Relaxed surfaces of LaFe2P2 (I4/mmm)

Miller indices refer to the conventional cell with roughly a = 3.9 Å, c = 11.0 Å. A slab's termination, or an adsorbate's site, needn't be the most stable one. Unless it was free, the lattice is the bulk crystal's, which may come from another functional.

A (001) slab with H added as an adsorbate (Fe16HLa8P16), relaxed in RPBE with the first 26 atoms held:
41
Lattice="5.426 0 0 0 10.8527 0 0 0 26.6957" pbc="T T F"
La 2.713 2.814 6.97
La 0 10.752 6.97
P 2.713 0.033 8.153
P 0 2.68 8.153
P 2.713 5.438 8.237
P 0 8.128 8.237
Fe 1.357 1.357 9.349
Fe 4.07 1.357 9.349
Fe 1.335 4.072 9.339
Fe 4.091 4.072 9.339
Fe 1.378 9.494 9.339
Fe 4.048 9.494 9.339
Fe 1.357 6.783 9.374
Fe 4.07 6.783 9.374
P 2.713 2.724 10.433
P 0 5.428 10.447
P 2.713 8.138 10.447
P 0 10.842 10.433
La 2.713 0.007 12.098
La 0 2.706 12.098
La 2.713 5.42 12.098
La 0 8.146 12.098
P 0 5.428 13.749
P 2.713 8.138 13.749
P 2.713 2.724 13.762
P 0 10.842 13.762
Fe 4.07 1.357 14.837
Fe 4.084 4.077 14.835
Fe 1.357 6.783 14.831
Fe 4.07 6.783 14.828
Fe 4.055 9.489 14.835
Fe 1.357 1.357 14.874
Fe 1.334 4.072 14.856
Fe 1.379 9.494 14.856
P 2.741 0.015 16.026
P 5.398 2.698 16.026
P 2.714 5.424 15.953
P 5.425 8.142 15.953
La 2.637 2.755 17.325
La 0.077 10.811 17.324
H 1.355 1.359 18.768

A (001) slab with H added as an adsorbate (Fe16HLa8P16), relaxed in RPBE with the first 26 atoms held:
41
Lattice="5.426 0 0 0 10.8527 0 0 0 26.6957" pbc="T T F"
La 2.713 2.814 6.97
La 0 10.752 6.97
P 2.713 0.033 8.153
P 0 2.68 8.153
P 2.713 5.438 8.237
P 0 8.128 8.237
Fe 1.357 1.357 9.349
Fe 4.07 1.357 9.349
Fe 1.335 4.072 9.339
Fe 4.091 4.072 9.339
Fe 1.378 9.494 9.339
Fe 4.048 9.494 9.339
Fe 1.357 6.783 9.374
Fe 4.07 6.783 9.374
P 2.713 2.724 10.433
P 0 5.428 10.447
P 2.713 8.138 10.447
P 0 10.842 10.433
La 2.713 0.007 12.098
La 0 2.706 12.098
La 2.713 5.42 12.098
La 0 8.146 12.098
P 0 5.428 13.749
P 2.713 8.138 13.749
P 2.713 2.724 13.762
P 0 10.842 13.762
Fe 1.348 4.082 14.846
Fe 4.078 4.082 14.846
Fe 1.358 6.779 14.831
Fe 4.068 6.779 14.831
Fe 1.367 1.351 14.858
Fe 4.059 1.351 14.858
Fe 1.378 9.494 14.857
Fe 4.048 9.494 14.857
P 0 2.707 15.954
P 2.713 5.43 15.973
P 0 8.133 15.952
P 2.713 0.014 16.059
La 2.713 2.761 17.326
La 0 10.785 17.309
H 0 1.811 18.788

A (001) slab with N added as an adsorbate (Fe16La8NP16), relaxed in RPBE with the first 26 atoms held:
41
Lattice="5.426 0 0 0 10.8527 0 0 0 26.6957" pbc="T T F"
La 2.713 2.814 6.97
La 0 10.752 6.97
P 2.713 0.033 8.153
P 0 2.68 8.153
P 2.713 5.438 8.237
P 0 8.128 8.237
Fe 1.357 1.357 9.349
Fe 4.07 1.357 9.349
Fe 1.335 4.072 9.339
Fe 4.091 4.072 9.339
Fe 1.378 9.494 9.339
Fe 4.048 9.494 9.339
Fe 1.357 6.783 9.374
Fe 4.07 6.783 9.374
P 2.713 2.724 10.433
P 0 5.428 10.447
P 2.713 8.138 10.447
P 0 10.842 10.433
La 2.713 0.007 12.098
La 0 2.706 12.098
La 2.713 5.42 12.098
La 0 8.146 12.098
P 0 5.428 13.749
P 2.713 8.138 13.749
P 2.713 2.724 13.762
P 0 10.842 13.762
Fe 1.365 1.352 14.834
Fe 4.061 1.352 14.834
Fe 1.357 6.78 14.824
Fe 4.069 6.78 14.824
Fe 1.333 4.062 14.853
Fe 4.093 4.062 14.853
Fe 1.379 9.499 14.855
Fe 4.047 9.499 14.855
P 0 8.139 15.939
P 0 2.689 16.005
P 2.713 5.421 15.952
P 2.713 0.038 16.053
La 0 0.008 17.313
La 2.713 2.823 17.349
N 0 2.397 17.686
